Relaxed surfaces of IGeTe2Sb (R-3m)

Miller indices refer to the conventional cell with roughly a = 4.3 Å, c = 64.5 Å. A slab's termination, or an adsorbate's site, needn't be the most stable one. Unless it was free, the lattice is the bulk crystal's, which may come from another functional.

A (0001) slab (2 Ge, 2 I, 2 Sb and 4 Te atoms), relaxed in r2SCAN:
10
Lattice="4.2772 0 0 -2.1386 3.7042 0 0 0 31.9721" pbc="T T F"
I 0 0 7.099
Ge 0 2.469 8.876
Te 2.139 1.235 10.529
Sb 0 0 12.565
Te 0 2.469 14.256
Te 2.139 1.235 17.716
Sb 0 0 19.407
Te 0 2.469 21.443
Ge 2.139 1.235 23.096
I 0 0 24.873

A (0001) slab (2 Ge, 2 I, 2 Sb and 4 Te atoms), relaxed in r2SCAN:
10
Lattice="4.2772 0 0 -2.1386 3.7042 0 0 0 32.2443" pbc="T T F"
Te 0 0 7.148
Sb 0 2.469 8.83
Te 2.139 1.235 10.869
Ge 0 0 12.52
I 0 2.469 14.302
I 2.139 1.235 17.943
Ge 0 0 19.725
Te 0 2.469 21.375
Sb 2.139 1.235 23.415
Te 0 0 25.096
